Relaxed structures: amorphous Hf54Ta25Y14Si7 oxide

A learned potential made each cell by melting and quenching, and DFT then relaxed it at 0 K.

A cell of the glass, with its volume free (Hf18O66Si2Ta8Y4), relaxed in r2SCAN+rVV10:
98
Lattice="10.7552 0 0 0 10.7552 0 0 0 10.7552" pbc="T T T"
O 4.357 0.579 0.122
O 7.029 1.72 0.242
O 1.995 6.911 0.179
O 6.803 4.918 0.316
O 9.701 5.673 0.312
O 4.387 6.604 0.27
Hf 0.086 7.504 0.311
O 3.819 3.889 0.463
O 10.318 1.851 0.617
Hf 2.407 10.592 1.045
O 0.688 9.427 1.098
O 8.857 10.287 1.154
O 2.52 1.813 1.282
O 1.106 4.242 1.306
O 7.295 7.26 1.427
O 3.57 9.039 1.646
Ta 3.353 7.068 1.769
O 6.366 10.178 1.753
O 9.778 7.851 1.991
Y 8.715 1.556 2.13
Hf 8.396 5.576 2.111
Hf 3.039 3.467 2.286
O 8.059 3.561 2.317
Hf 8.023 8.886 2.427
O 1.58 7.463 2.702
O 3.063 5.483 2.833
O 4.879 7.394 2.916
O 4.79 2.977 3.037
Hf 4.964 9.542 3.089
O 1.674 10.54 3.057
O 6.579 5.211 3.34
O 10.075 5.309 3.267
Hf 0.322 8.964 3.373
O 4.038 0.421 3.638
Hf 1.209 5.769 3.841
O 8.27 7.004 3.76
O 9.259 9.91 3.812
O 10.123 1.741 3.907
Hf 6.47 3.274 3.897
O 1.568 3.625 3.872
O 7.422 1.432 4.097
O 6.623 8.936 4.073
Hf 6.33 6.894 4.357
O 3.543 8.78 4.663
O 10.625 7.41 4.808
Ta 2.594 10.742 4.862
Hf 8.909 0.623 5.206
Ta 0.211 2.98 5.183
O 1.031 9.597 5.21
O 9.158 3.772 5.331
Hf 9.222 5.851 5.252
O 1.898 1.563 5.54
O 0.464 5.002 5.59
O 2.21 6.602 5.659
O 4.781 6.626 5.674
O 5.725 3.34 5.792
Si 3.492 7.594 5.773
O 7.301 6.039 5.978
O 4.063 10.721 6.28
O 10.333 1.485 6.374
O 9.107 9.864 6.852
O 7.645 1.107 7.014
Y 0.142 8.489 6.973
Y 5.422 1.576 7.053
O 1.072 3.349 7.096
Y 5.6 5.13 7.153
O 9.883 6.297 7.212
O 3.548 8.269 7.267
Ta 1.278 5.334 7.399
O 1.602 10.235 7.56
Hf 1.083 1.459 7.911
Si 8.584 0.18 7.986
O 3.08 5.173 7.953
Ta 3.46 10.104 8.125
O 3.196 1.409 8.23
O 1.409 7.099 8.249
O 7.332 4.418 8.355
O 5.318 10.683 8.618
O 9.96 0.825 8.689
O 5.227 6.609 8.693
Hf 9.006 5.474 8.88
O 5.364 2.853 9.043
O 0.274 4.899 9.056
Hf 3.283 7.009 9.202
O 8.039 7.054 9.327
O 7.852 10.498 9.355
O 1.467 2.79 9.618
O 10.322 8.714 9.588
O 3.269 8.996 9.641
O 8.934 3.517 9.925
O 1.482 0.321 10.042
Ta 6.986 3.393 10.044
Hf 3.441 2.323 10.161
Hf 6.374 6.917 10.365
O 5.958 8.84 10.412
Ta 6.157 10.643 10.468
Hf 10.261 10.557 10.482
Ta 0.111 3.599 10.696

A cell of the glass, with its volume free (Hf17O68Si2Ta9Y5), relaxed in r2SCAN+rVV10:
101
Lattice="11.0408 0 0 0 11.0408 0 0 0 11.0408" pbc="T T T"
O 2.868 2.487 0.067
O 1.454 4.776 0.089
O 7.925 10.332 0.23
O 7.296 2.909 0.343
O 2.376 0.048 0.528
O 4.846 10.092 0.544
Ta 1.029 2.902 0.679
O 6.035 5.216 0.709
O 8.764 5.654 0.675
O 5.612 7.911 0.752
O 2.301 8.339 0.787
O -0.001 1.332 0.918
Hf 4.176 0.896 1.054
Y 3.778 4.627 1.065
O 10.841 9.771 1.345
O 5.03 2.863 1.638
O 10.611 3.763 1.61
O 7.87 7.899 1.561
Hf 6.604 9.53 1.599
O 0.494 6.881 1.653
O 6.226 0.594 2.032
Ta 9.981 0.353 2.206
Ta 6.753 2.382 2.198
Ta 9.243 4.821 2.182
O 3.189 6.217 2.215
O 2.067 3.211 2.346
O 8.639 1.68 2.442
Y 9.809 8.149 2.525
O 8.647 10.097 2.844
O 3.509 1.138 2.939
O 7.72 4.037 3.033
Hf 2.108 7.545 3.034
O 3.285 9.222 3.196
O 9.649 6.119 3.465
Si 2.908 2.485 3.607
O 5.998 9.515 3.623
O 10.996 0.538 3.686
O 3.994 3.518 4.21
O 0.224 8.705 4.157
O 6.569 2.179 4.271
O 1.182 6.266 4.378
Y 7.477 0.005 4.52
O 10.323 3.532 4.488
Ta 4.421 9.045 4.671
O 1.925 2.126 4.852
O 3.35 7.433 4.89
Hf 8.29 3.156 4.977
Hf 10.619 5.432 5.218
O 9.039 1.371 5.322
Hf 0.08 1.77 5.341
O 8.664 9.193 5.551
O 8.634 5.069 5.709
O 3.802 10.285 5.897
Y 5.153 3.182 5.961
O 5.785 8.121 5.971
Hf 10.728 9.231 5.987
Hf 1.952 6.925 6.27
O 1.112 4.997 6.549
O 10.74 7.133 6.537
O 6.668 10.648 6.473
O 0.103 0.131 6.649
O 7.327 3.155 6.748
Ta 7.278 8.776 6.837
O 1.593 8.878 6.786
O 10.949 2.733 7.203
O 5.617 5.043 7.207
Hf 7.676 5.051 7.522
O 8.101 7.072 7.453
O 4.74 1.807 7.552
O 3.33 6.84 7.617
Hf 2.897 10.168 7.741
O 9.941 8.967 7.989
O 9.732 5.177 8.292
O 2.161 0.873 8.449
Hf 0.723 4.282 8.381
Y 6.302 0.436 8.525
Hf 10.835 1.13 8.477
O 2.798 4.083 8.517
Ta 10.053 7.131 8.601
O 7.302 9.477 8.65
Hf 4.387 5.666 8.692
O 4.629 9.83 8.691
O 8.897 0.658 8.771
O 0.805 6.245 9.026
Hf 3.573 2.262 9.133
O 5.606 7.131 9.432
O 2.358 9.171 9.49
O 7.312 4.899 9.554
Hf 9.001 9.855 9.721
O 0.42 2.71 9.753
O 10.995 10.638 9.802
O 4.955 3.887 9.922
O 8.698 7.636 9.886
O 4.977 1.255 10.162
O 0.051 8.034 10.311
Hf 4.28 8.533 10.338
O 3.297 6.498 10.415
Si 6.435 4.067 10.643
Ta 1.382 6.719 10.983
Hf 7.124 6.828 11.007
Ta 1.231 9.813 10.999

A cell of the glass, with its volume free (Hf18O68Si3Ta8Y4), relaxed in r2SCAN+rVV10:
101
Lattice="10.8306 0 0 0 10.8306 0 0 0 10.8306" pbc="T T T"
O 0.866 3.32 0.135
Hf 7.538 8.096 0.118
O 8.864 1.434 0.371
O 3.896 9.385 0.402
Ta 4.519 7.263 0.511
O 5.104 5.436 0.615
O 7.79 6.073 0.579
O 6.854 10.002 0.626
O 9.316 8.101 0.94
Ta 2.271 2.34 1.17
O 0.856 6.691 1.301
Hf 5.17 10.741 1.318
O 0.448 1.395 1.566
O 6.001 7.7 1.606
Si 0.191 10.593 1.606
Hf 7.905 2.675 1.709
O 2.395 4.682 1.658
Hf 9.623 6.28 1.713
O 3.924 1.443 1.87
O 1.628 9.897 1.929
O 5.974 3.322 2.069
O 8.719 4.384 2.148
O 3.36 7.402 2.231
Y 6.506 5.535 2.374
O 6.919 0.886 2.517
O 9.869 10.297 2.678
Ta 1.978 6.125 2.753
O 2.209 2.734 3.163
O 4.655 9.867 3.163
O 8.317 6.71 3.329
O 9.144 2.026 3.37
Hf 4.346 2.86 3.364
O 0.199 5.454 3.429
Hf 2.674 9.223 3.511
Ta 8.317 0.237 3.569
O 1.236 7.822 3.781
O 7.551 9.329 3.771
O 4.756 4.788 3.901
Y 0.1 3.242 4.26
O 5.964 6.888 4.278
Hf 5.832 8.943 4.611
O 2.549 5.792 4.695
O 4.902 1.863 4.818
O 3.848 8.063 4.943
O 8.253 4.657 5.016
Ta 7.911 6.582 5.155
O 2.211 10.212 5.211
Ta 4.393 6.047 5.326
O 7.722 0.642 5.36
Hf 0.576 6.684 5.351
O 9.55 7.216 5.724
O 0.191 4.838 5.928
O 10.604 0.483 5.952
O 1.333 2.607 6.057
O 5.219 9.924 6.238
O 7.013 8.004 6.268
Si 8.249 3.846 6.432
O 6.284 5.682 6.441
O 9.373 2.67 6.453
O 4.177 4.598 6.626
O 6.745 3.271 6.71
O 1.621 7.701 6.728
Hf 3.371 9.278 6.678
Y 5.363 1.276 6.807
Ta 8.883 0.456 6.919
Ta 1.434 0.843 6.855
O 9.098 9.51 7.011
O 3.304 0.51 7.219
O 4.266 7.155 7.236
Si 5.587 4.268 7.444
Hf 0.194 3.728 7.605
O 8.745 4.888 7.575
O 7.154 0.778 7.973
Hf 6.38 7.131 8.015
O 1.1 10.285 8.244
O 0.969 2.008 8.388
O 5.02 2.99 8.404
Hf 2.464 7.006 8.427
O 1.331 5.204 8.581
O 3.289 8.937 8.68
O 9.502 0.614 8.812
O 6.092 5.135 8.804
Y 10.045 8.999 8.901
O 8.128 6.984 9.035
O 9.799 3.338 9.238
O 8 9.414 9.459
O 1.1 7.973 9.611
Hf 8.482 4.96 9.677
O 5.605 7.741 9.804
Hf 7.563 0.468 9.941
Hf 2.115 9.782 10.119
Hf 10.699 1.67 10.164
O 3.06 6.395 10.28
Hf 5.351 3.482 10.367
O 2.139 0.926 10.604
O 7.398 3.532 10.616
O 10.154 5.517 10.643
O 5.796 1.382 10.678
Hf 1.323 5.254 10.682
O 3.454 3.251 10.808
O 0.011 10.28 10.811

A cell of the glass, with its volume free (Hf18O69Si2Ta8Y6), relaxed in r2SCAN+rVV10:
103
Lattice="10.8936 0 0 0 10.8936 0 0 0 10.8936" pbc="T T T"
O 4.247 7.883 0.072
O 0.389 10.851 0.059
O 1.611 8.396 0.247
O 3.101 5.71 0.309
O 3.768 10.343 0.344
Hf 4.228 1.418 0.448
O 9.545 8.207 0.45
O 6.033 0.274 0.531
O 5.755 2.969 0.483
Y 9.918 3.86 0.518
Y 7.634 6.646 0.517
Ta 5.375 9.285 0.742
Ta 7.444 1.665 0.765
O 3.047 3.267 0.836
Hf 4.766 4.75 1.193
O 0.768 6.36 1.468
Hf 2.641 7.274 1.527
O 9.251 5.706 1.643
O 8.414 0.278 1.75
O 8.222 3.042 1.847
Y 10.143 9.807 1.845
O 6.598 8.108 1.884
O 6.527 5.103 2.127
O 0.502 3.22 2.227
O 3.507 1.331 2.274
Si 10.416 6.403 2.524
O 4.67 9.521 2.618
Ta 2.383 2.998 2.719
O 4.363 6.533 2.699
O 6.474 1.618 2.822
O 4.388 3.842 3.041
O 1.019 10.168 3.05
O 10.16 7.878 3.17
Hf 6.574 3.624 3.501
O 2.17 4.707 3.489
O 2.202 7.705 3.476
Hf 5.601 8.049 3.627
Hf 8.311 1.058 3.73
O 10.193 1.472 3.786
O 10.39 5.494 3.906
Y 4.348 0.55 4.106
Hf 10.35 3.407 4.074
O 8.551 10.016 4.183
O 2.212 1.919 4.286
O 8.363 3.287 4.421
Hf 3.755 5.452 4.503
Ta 1.485 9.138 4.473
O 7.279 7.672 4.83
O 5.422 2.404 4.916
O 5.948 5.081 4.966
O 5.604 9.755 5.061
Y 9.55 7.118 5.275
O 3.099 9.711 5.262
O 4.689 7.198 5.369
O 7.637 1.004 5.738
O 0.566 3.338 5.736
O 2.239 6.053 5.743
O 0.415 8.254 5.827
Hf 7.452 9.791 5.822
O 0.685 10.742 5.792
O 3.655 4.025 6.088
O 3.624 1.374 6.334
Hf 1.621 1.571 6.266
Si 4.607 2.694 6.282
Ta 6.372 6.396 6.328
O 8.177 6.019 6.642
O 8.979 8.837 6.835
Hf 4.35 8.984 6.831
Ta 1.538 4.818 6.896
O 10.694 5.537 7.082
O 6.378 8.282 7.234
Hf 10.804 9.63 7.342
O 5.678 2.686 7.503
Ta 7.622 1.714 7.606
O 1.853 2.987 7.758
O 7.934 3.684 7.798
O 7.155 10.668 7.808
O 9.442 1.548 7.923
O 5.729 5.626 7.946
O 3.679 7.576 8.02
O 0.953 0.396 8.234
O 3.896 10.223 8.156
Hf 9.123 5.284 8.41
O 2.255 5.342 8.611
O 0.756 8.446 8.673
Hf 7.901 8.989 8.767
O 8.739 7.139 9.096
O 9.524 10.138 9.053
Hf 6.303 3.885 9.283
Hf 4.081 6.238 9.37
O 6.999 1.912 9.527
O 4.275 4.062 9.464
Ta 10.533 1.008 9.624
Y 2.361 10.02 9.644
Hf 2.361 3.415 9.681
O 3.01 1.518 9.8
O 10.624 5.416 9.854
O 0.465 2.721 10.066
O 8.093 4.626 10.133
Hf 0.06 7.38 10.286
O 6.717 8.736 10.312
O 5.776 5.709 10.527
O 9.132 1.781 10.709

A cell of the glass, with its volume free (Hf18O68Si3Ta8Y4), relaxed in r2SCAN+rVV10:
101
Lattice="10.778 0 0 0 10.778 0 0 0 10.778" pbc="T T T"
Si 4.271 3.127 0.299
Hf 7.552 2.335 0.394
O 8.212 9.389 0.576
O 5.85 7.841 0.663
Ta 0.183 5.929 1.024
Si 2.128 0.389 1.089
O 1.705 1.939 1.083
Y 7.814 7.142 1.339
O 9.198 1.369 1.357
Hf 4.426 9.018 1.408
O 3.659 0.183 1.615
O 6.63 0.911 1.605
O 0.213 3.846 1.586
O 1.068 7.605 1.558
O 3.991 2.828 1.891
O 8.07 3.596 1.933
O 1.882 5.423 1.966
O 1.1 10.282 1.951
O 9.516 5.993 2.105
Hf 8.232 10.616 2.301
Hf 2.157 3.513 2.616
O 3.504 7.8 2.715
Hf 9.771 2.768 2.825
O 6.643 5.917 2.829
O 5.345 9.81 3.034
Hf 4.954 1.172 3.06
O 8.76 8.549 3.066
O 5.995 2.891 3.233
Ta 2.165 6.77 3.412
Ta 7.088 4.313 3.575
O 9.504 0.886 3.735
O 0.838 2.485 3.668
O 3.043 0.921 3.997
O 3.021 4.994 3.981
Y 0.9 0.196 4.074
O 0.342 7.246 4.077
O 7.281 10.73 4.11
O 8.92 4.028 4.328
Si 9.702 8.046 4.336
Hf 5.904 9.249 4.861
O 10.071 9.443 5.108
O 5.214 1.402 5.159
O 2.847 7.251 5.176
O 6.264 4.311 5.392
O 8.864 7.049 5.371
O 5.989 7.354 5.414
Hf 8.69 0.192 5.575
O 0.673 4.388 5.619
Y 4.439 5.674 5.802
O 4.248 9.599 5.812
Hf 3.45 0.743 6.005
Hf 9.665 5.177 6.042
O 1.748 10.027 5.974
O 0.074 1.219 6.091
O 2.646 2.606 6.142
O 7.409 9.465 6.207
O 7.75 1.79 6.378
Hf 5.923 2.668 6.686
Ta 0.923 2.941 6.79
Hf 2.751 8.439 6.809
Hf 7.408 7.613 7.036
O 9.71 3.531 7.209
O 10.656 6.102 7.545
O 4.778 4.213 7.608
O 8.126 5.659 7.554
O 3.135 6.483 7.555
O 4.91 1.085 7.661
O 9.177 10.738 7.671
Hf 0.524 10.561 7.792
O 2.442 0.587 7.924
O 5.83 6.736 7.92
Hf 8.795 2.023 8.224
O 9.076 8.085 8.314
O 1.35 8.711 8.286
O 4.014 9.146 8.252
O 7.019 3.151 8.382
O 1.663 3.913 8.363
O 0.162 1.718 8.518
O 6.886 8.846 8.809
Hf 6.285 4.971 8.968
Ta 9.498 6.29 9.001
Ta 3.972 0.234 9.139
Ta 2.858 5.35 9.059
Hf 5.113 7.978 9.512
Ta 8.5 9.745 9.501
O 7.769 0.745 9.664
O 10.447 9.946 9.729
O 4.585 5.897 9.816
O 1.704 6.443 9.947
O 9.07 2.927 10.024
O 10.449 5.003 10.125
O 7.739 5.978 10.066
O 4.133 1.79 10.189
Y 0.557 2.966 10.246
O 5.062 10.022 10.335
O 2.188 10.577 10.323
Hf 1.256 8.551 10.438
O 2.998 4.03 10.619
O 10.122 7.396 10.559
O 3.261 8.254 10.702
O 5.814 3.629 10.771

A cell of the glass, with its volume free (Hf18O70Si2Ta9Y5), relaxed in r2SCAN+rVV10:
104
Lattice="10.8233 0 0 0 10.8233 0 0 0 10.8233" pbc="T T T"
O 9.615 4.145 0.125
Hf 5.832 6.244 0.088
O 2.907 0.906 0.203
Ta 4.797 1.548 0.327
O 2.316 9.178 0.267
O 10.112 6.893 0.429
Ta 3.161 7.575 0.485
O 8.838 1.92 0.831
O 4.01 5.525 0.845
O 0.406 0.84 0.867
O 5.981 2.863 1.212
Hf 7.88 3.777 1.163
O 9.007 9.423 1.219
O 3.435 3.067 1.283
Ta 1.788 2.053 1.591
O 4.877 7.882 1.645
Y 6.67 9.397 1.578
O 4.966 0.253 1.804
O 6.324 5.378 1.925
Hf 9.65 7.783 2.095
O 2.515 7.421 2.318
Y 9.599 0.215 2.497
Hf 4.728 4.156 2.558
O 0.926 3.261 2.816
O 8.631 4.74 2.756
O 7.776 7.577 2.786
O 2.441 1.005 3.018
O 7.607 10.515 3.085
O 10.73 9.043 3.303
Ta 3.926 7.935 3.498
O 10.621 6.385 3.594
Hf 4.394 0.263 3.746
O 4.523 2.339 3.745
O 9.55 2.384 3.684
O 5.472 9.201 3.67
O 3.213 4.577 3.81
Hf 7.053 6.005 3.86
Hf 10.209 4.422 4.028
O 4.88 6.441 4.132
O 6.133 4.179 4.169
O 3.06 9.53 4.313
Y 2.292 2.559 4.65
O 6.033 0.616 4.903
O 2.487 7.156 4.946
Hf 0.388 7.889 4.871
Hf 7.232 9.718 4.934
O 9.215 10.722 4.909
O 8.593 5.558 5.172
O 1.322 4.508 5.349
Ta 9.657 1.617 5.428
Hf 5.762 2.588 5.452
Ta 3.177 5.446 5.545
O 7.014 7.503 5.466
O 0.664 1.411 5.689
O 9.335 8.367 5.715
O 3.408 0.93 5.787
O 7.764 2.582 5.755
O 9.956 3.619 6.045
O 3.906 3.528 6.178
O 0.995 9.123 6.408
O 4.826 9.277 6.392
Hf 2.896 9.871 6.439
O 10.701 6.584 6.633
Ta 8.491 6.86 6.594
O 4.675 6.093 6.761
O 7.621 10.108 6.836
O 6.443 4.065 7.131
O 9.012 1.289 7.304
Hf 0.535 4.454 7.34
O 2.256 5.72 7.277
O 5.538 1.526 7.367
Ta 8.335 3.294 7.521
Y 9.907 10.017 7.557
Hf 3.55 2 7.72
O 8.75 5.207 7.815
Si 5.708 5.316 7.792
O 6.695 6.63 7.948
Hf 4.996 8.003 7.865
O 3.018 8.325 7.894
O 2.016 3.262 8.089
O 2.664 0.215 8.236
Hf 1.271 7.345 8.228
Hf 7.01 0.518 8.348
O 8.855 7.798 8.477
O 10.091 3.259 8.588
O 6.354 9.206 8.732
O 7.654 2.422 9.039
O 0.274 5.649 8.977
O 0.544 9.045 9.031
O 10.776 0.831 9.186
O 4.984 5.155 9.224
Si 7.777 8.704 9.386
O 8.493 10.162 9.41
O 4.211 2.575 9.547
Hf 9.313 5.828 9.869
Hf 1.519 10.614 9.927
Y 2.864 4.385 10.024
O 2.219 6.61 9.987
O 4.652 7.689 9.977
O 5.951 0.503 10.161
Ta 10.225 2.305 10.321
O 7.429 5.085 10.455
O 7.331 7.796 10.668
O 1.109 3.087 10.758
